Relaxed surfaces of FeCoB2 (Pmn21)

Miller indices refer to the conventional cell with roughly a = 3.0 Å, b = 5.3 Å, c = 4.0 Å. A slab's termination, or an adsorbate's site, needn't be the most stable one. Unless it was free, the lattice is the bulk crystal's, which may come from another functional.

A (120) slab (24 B, 12 Co and 12 Fe atoms, net moment 21.6 μB), relaxed in r2SCAN:
48
Lattice="3.9528 0 0 0 7.9824 0 0 0 24.8678" pbc="T T F"
B 3.441 0.318 7.13
B 2.497 4.398 7.213
Fe 3.479 2.407 7.314
Co 2.485 6.472 7.371
B 0.498 6.931 7.575
Fe 1.479 0.824 7.711
B 1.515 3.03 7.714
Co 0.502 4.852 7.724
B 3.488 6.096 9.04
B 2.434 2.179 9.101
Fe 3.45 0.24 9.241
Co 2.472 4.289 9.295
Co 0.497 2.652 9.653
Fe 1.49 6.649 9.667
B 0.494 4.726 9.77
B 1.486 0.828 9.866
B 3.475 3.868 11.041
B 2.441 7.942 11.129
Co 2.462 2.065 11.239
Fe 3.447 6.008 11.188
Co 0.472 0.416 11.637
Fe 1.476 4.441 11.685
B 0.475 2.514 11.755
B 1.483 6.588 11.848
B 3.46 1.658 13.02
B 2.451 5.732 13.113
Fe 3.453 3.805 13.183
Co 2.449 7.83 13.231
Co 0.485 6.181 13.629
B 0.465 0.303 13.739
Fe 1.47 2.237 13.68
B 1.498 4.378 13.827
B 3.462 7.417 15.001
B 2.47 3.519 15.097
Fe 3.467 1.596 15.201
Co 2.473 5.594 15.214
Fe 1.474 0.023 15.627
Co 0.495 3.956 15.573
B 1.511 2.149 15.828
B 0.457 6.066 15.767
Co 2.478 3.394 17.143
B 3.491 5.215 17.153
Fe 3.455 7.421 17.157
B 2.474 1.315 17.293
Co 0.509 1.773 17.496
Fe 1.503 5.838 17.553
B 0.52 3.847 17.655
B 1.464 7.927 17.737

A (121) slab (24 B, 12 Co and 12 Fe atoms, net moment 20.9 μB), relaxed in r2SCAN with the first 16 atoms held:
48
Lattice="4.9424 0 0 -1.3803 7.1436 0 0 0 23.959" pbc="T T F"
Co 3.059 3.861 10.617
B -0.995 5.772 10.726
B -0.305 2.564 11.048
Fe 0.698 7.08 11.107
Co 0.588 4.472 11.16
B 2.982 1.881 11.261
B 2.291 5.641 11.428
Fe 4.55 0.455 11.568
Co 1.278 2.285 12.391
B 2.166 4.196 12.499
B 2.856 0.987 12.822
Co 3.749 2.896 12.933
Fe 3.86 5.503 12.88
B 1.201 0.305 13.035
B 0.51 4.065 13.202
Fe 1.389 6.022 13.342
B 3.897 1.718 7.188
Co 1.725 7.005 7.209
B 3.272 5.738 7.471
Fe 0.591 3.034 7.558
Co 0.497 0.518 7.687
B 2.218 1.659 7.686
B 1.725 4.976 7.672
Fe 3.137 3.532 8.067
Co -0.06 5.44 8.651
B 2.148 0.205 8.92
B 1.473 4.137 9.239
Fe 3.821 1.503 9.374
Co 2.401 6.03 9.42
B -0.209 3.513 9.492
B 0.527 0.057 9.65
Fe 1.38 2.043 9.755
Co 4.444 0.687 14.16
B 0.383 2.627 14.266
Fe 2.077 3.923 14.615
B -0.299 6.551 14.62
Co 1.992 1.324 14.686
B 2.98 5.848 14.814
B 3.715 2.442 14.994
Fe -0.392 4.455 15.341
Co 1.288 6.271 15.907
B 3.561 1.021 16.227
Fe 0.389 2.348 16.417
B 2.781 4.995 16.411
Co -1.194 6.856 16.412
B 1.229 4.317 16.598
B 1.879 0.863 16.71
Fe 2.765 2.876 16.769
